Relaxed surfaces of SSeZn2 (I-42d)

Miller indices refer to the conventional cell with roughly a = 5.5 Å, c = 11.0 Å. A slab's termination, or an adsorbate's site, needn't be the most stable one. Unless it was free, the lattice is the bulk crystal's, which may come from another functional.

A (110) slab (6 S, 6 Se and 12 Zn atoms), relaxed in r2SCAN:
24
Lattice="6.7653 0 0 -2.2503 6.3801 0 0 0 23.8376" pbc="T T F"
Se -2.232 6.352 6.835
S 2.254 3.205 6.941
Zn 0.289 2.239 7.471
Zn 2.47 5.38 7.527
Zn 3.29 2.386 8.833
Zn -1.173 5.694 8.926
S 3.318 0.047 8.999
Se 5.568 3.242 9.042
S 6.712 0.041 10.889
Se 2.205 3.226 10.913
Zn 2.231 5.681 10.917
Zn -0.094 2.383 11.069
Zn -1.219 5.573 12.768
Se 3.33 0.036 12.925
Zn 3.356 2.491 12.92
S 5.586 3.231 12.948
Se 6.693 0.052 14.795
S 2.192 3.237 14.839
Zn -0.048 2.504 14.911
Zn 2.165 5.576 15.005
Zn 3.595 2.19 16.311
Zn -0.836 5.429 16.367
S 3.379 0.015 16.897
Se -1.107 3.162 17.003

A (102) slab (12 S, 12 Se and 24 Zn atoms), relaxed in r2SCAN:
48
Lattice="5.5268 0 0 0 15.6259 0 0 0 23.8336" pbc="T T F"
Se 2.791 1.94 6.82
Se 2.762 13.645 6.835
S 2.783 5.89 6.942
S 2.754 9.782 6.955
Zn 1.72 3.964 7.44
Zn 1.759 7.824 7.483
Zn 1.619 15.62 7.511
Zn 1.658 11.667 7.556
Zn 4.046 1.881 8.907
Zn 3.988 5.867 8.91
Zn 4.065 9.839 8.853
Zn 4.123 13.665 8.853
Se 5.444 3.896 9.003
Se 5.448 7.825 9.015
S 5.442 11.729 9.032
S 5.438 15.614 9.02
Zn 1.295 0.061 10.934
S 2.696 1.946 10.874
S 2.701 5.858 10.91
Se 2.699 9.771 10.927
Se 2.693 13.672 10.892
Zn 1.4 3.901 10.966
Zn 1.315 7.749 11.045
Zn 1.21 11.722 11.013
Zn 3.973 1.946 12.82
Zn 4.079 5.919 12.788
Se 5.462 3.897 12.907
S 5.465 7.81 12.924
Zn 4.163 9.767 12.867
Zn 4.058 13.607 12.899
Se 5.457 15.622 12.942
S 5.459 11.722 12.959
S 2.679 1.939 14.802
Se 2.684 5.843 14.818
Se 2.68 9.772 14.831
S 2.674 13.68 14.813
Zn 1.224 7.801 14.923
Zn 1.283 11.787 14.927
Zn 1.36 0.003 14.981
Zn 1.301 3.829 14.98
Zn 4.422 2.001 16.277
Zn 4.383 13.674 16.322
Zn 4.523 5.844 16.35
Zn 4.483 9.704 16.394
S 5.517 3.886 16.879
S 0.02 7.778 16.892
Se 5.525 0.023 16.998
Se 0.028 11.728 17.013

A (001) slab (6 S, 6 Se and 12 Zn atoms), relaxed in r2SCAN:
24
Lattice="5.5268 0 0 0 5.5268 0 0 0 30.5071" pbc="T T F"
Zn 1.315 1.368 8.096
Se 2.937 5.36 8.22
S 5.39 2.906 8.354
Zn 4.125 1.454 9.714
Zn 1.39 4.09 9.714
Se 0.007 0.015 11.122
S 2.75 2.758 11.104
Zn 1.471 1.395 12.505
Zn 4.055 4.135 12.48
Se 5.524 2.77 13.881
S 2.767 5.526 13.867
Zn 4.145 1.287 15.254
Zn 1.382 4.246 15.254
Se 2.767 2.77 16.626
S 5.523 5.526 16.64
Zn 1.292 1.395 18.002
Zn 4.235 4.135 18.028
Se 2.756 0.015 19.386
S 0.013 2.758 19.403
Zn 4.165 1.454 20.793
Zn 1.374 4.09 20.793
S 2.9 2.906 22.153
Se 5.353 5.36 22.287
Zn 1.448 1.368 22.411
